Relaxed surfaces of LaRhBi (Pnma)

Miller indices refer to the conventional cell with roughly a = 7.7 Å, b = 4.8 Å, c = 8.0 Å. A slab's termination, or an adsorbate's site, needn't be the most stable one. Unless it was free, the lattice is the bulk crystal's, which may come from another functional.

A (210) slab with H added as an adsorbate (12 Bi, 1 H, 12 La and 12 Rh atoms), relaxed in RPBE with the first 20 atoms held:
37
Lattice="8.1562 0 0 0 12.4664 0 0 0 23.6834" pbc="T T F"
Bi 4.717 6.108 7.146
Bi 7.517 12.341 7.146
La 6.352 3.184 7.192
La 5.882 9.418 7.192
Rh 4.767 0.419 7.373
Rh 7.467 6.652 7.373
Bi 3.041 2.627 7.575
Bi 1.037 8.86 7.575
La 1.445 5.496 8.177
La 2.633 11.73 8.177
Rh 0.483 1.982 8.606
Rh 3.595 8.215 8.606
Rh 4.714 4.162 9.462
Rh 7.521 10.396 9.462
La 5.651 0.903 10.086
La 6.583 7.136 10.086
Bi 7.415 3.793 10.367
Bi 4.82 10.026 10.367
Bi 0.741 0.057 10.817
Bi 3.337 6.29 10.817
La 2.518 2.938 11.114
La 1.571 9.183 11.176
Rh 0.672 5.873 11.71
Rh 3.446 12.156 11.685
Rh 4.728 8.014 12.543
Rh 7.672 1.887 12.593
La 5.566 4.629 13.031
La 6.667 10.899 13.015
Bi 5.052 1.267 13.59
Bi 7.321 7.559 13.567
Rh 3.424 3.537 13.819
La 1.727 0.564 14.032
Bi 0.667 3.991 14.045
La 2.422 6.904 14.012
Rh 0.864 9.749 14.015
Bi 3.577 10.157 13.951
H 0.214 11.172 14.842

A (210) slab with CH3 added as an adsorbate (12 Bi, 1 C, 3 H, 12 La and 12 Rh atoms), relaxed in RPBE with the first 20 atoms held:
40
Lattice="8.1562 0 0 0 12.4664 0 0 0 23.6834" pbc="T T F"
Bi 4.717 6.108 7.146
Bi 7.517 12.341 7.146
La 6.352 3.184 7.192
La 5.882 9.418 7.192
Rh 4.767 0.419 7.373
Rh 7.467 6.652 7.373
Bi 3.041 2.627 7.575
Bi 1.037 8.86 7.575
La 1.445 5.496 8.177
La 2.633 11.73 8.177
Rh 0.483 1.982 8.606
Rh 3.595 8.215 8.606
Rh 4.714 4.162 9.462
Rh 7.521 10.396 9.462
La 5.651 0.903 10.086
La 6.583 7.136 10.086
Bi 7.415 3.793 10.367
Bi 4.82 10.026 10.367
Bi 0.741 0.057 10.817
Bi 3.337 6.29 10.817
La 2.509 2.932 11.121
La 1.559 9.174 11.092
Rh 0.675 5.908 11.719
Rh 3.439 12.128 11.666
Rh 4.724 8.014 12.536
Rh 7.661 1.863 12.604
La 5.548 4.622 13.032
La 6.697 10.917 13.049
Bi 5.007 1.26 13.574
Bi 7.314 7.59 13.555
Rh 3.393 3.526 13.813
Bi 3.492 10.144 13.874
La 2.357 6.896 13.994
La 1.676 0.565 14.064
Bi 0.641 3.986 14.054
Rh 0.758 9.894 14.136
H 7.447 12.156 15.462
C 8.123 11.294 15.691
H 0.779 11.711 16.327
H 7.543 10.662 16.383

A (210) slab with CH3 added as an adsorbate (12 Bi, 1 C, 3 H, 12 La and 12 Rh atoms), relaxed in RPBE with the first 20 atoms held:
40
Lattice="8.1562 0 0 0 12.4664 0 0 0 23.6834" pbc="T T F"
Bi 4.717 6.108 7.146
Bi 7.517 12.341 7.146
La 6.352 3.184 7.192
La 5.882 9.418 7.192
Rh 4.767 0.419 7.373
Rh 7.467 6.652 7.373
Bi 3.041 2.627 7.575
Bi 1.037 8.86 7.575
La 1.445 5.496 8.177
La 2.633 11.73 8.177
Rh 0.483 1.982 8.606
Rh 3.595 8.215 8.606
Rh 4.714 4.162 9.462
Rh 7.521 10.396 9.462
La 5.651 0.903 10.086
La 6.583 7.136 10.086
Bi 7.415 3.793 10.367
Bi 4.82 10.026 10.367
Bi 0.741 0.057 10.817
Bi 3.337 6.29 10.817
La 2.496 2.948 11.121
La 1.581 9.164 11.112
Rh 0.619 5.905 11.61
Rh 3.44 12.113 11.678
Rh 7.577 1.875 12.536
Rh 4.621 8.129 12.56
La 6.73 10.83 13.004
La 5.477 4.676 13.195
Bi 7.261 7.481 13.537
Bi 5.057 1.234 13.577
Rh 0.746 9.739 13.807
Rh 3.085 3.171 13.866
La 1.724 0.721 13.997
Bi 0.493 4.056 13.969
Bi 3.486 10.257 14.02
La 2.526 6.85 14.111
C 4.326 5.633 15.604
H 4.575 6.661 15.95
H 5.162 5.015 15.987
H 3.454 5.282 16.198

A (210) slab (12 Bi, 12 La and 12 Rh atoms), relaxed in RPBE with the first 20 atoms held:
36
Lattice="8.1562 0 0 0 12.4664 0 0 0 23.6834" pbc="T T F"
Bi 4.717 6.108 7.146
Bi 7.517 12.341 7.146
La 6.352 3.184 7.192
La 5.882 9.418 7.192
Rh 4.767 0.419 7.373
Rh 7.467 6.652 7.373
Bi 3.041 2.627 7.575
Bi 1.037 8.86 7.575
La 1.445 5.496 8.177
La 2.633 11.73 8.177
Rh 0.483 1.982 8.606
Rh 3.595 8.215 8.606
Rh 4.714 4.162 9.462
Rh 7.521 10.396 9.462
La 5.651 0.903 10.086
La 6.583 7.136 10.086
Bi 7.415 3.793 10.367
Bi 4.82 10.026 10.367
Bi 0.741 0.057 10.817
Bi 3.337 6.29 10.817
La 2.507 2.947 11.096
La 1.572 9.181 11.095
Rh 0.639 5.916 11.733
Rh 3.442 12.15 11.731
Rh 7.665 1.865 12.575
Rh 4.576 8.098 12.57
La 5.524 4.589 13.012
La 6.715 10.823 13.01
Bi 5.116 1.224 13.615
Bi 7.123 7.461 13.613
Rh 3.396 3.437 13.814
Rh 0.688 9.674 13.814
La 1.813 0.651 13.989
Bi 0.64 3.962 14.042
La 2.265 6.886 13.988
Bi 3.445 10.194 14.037
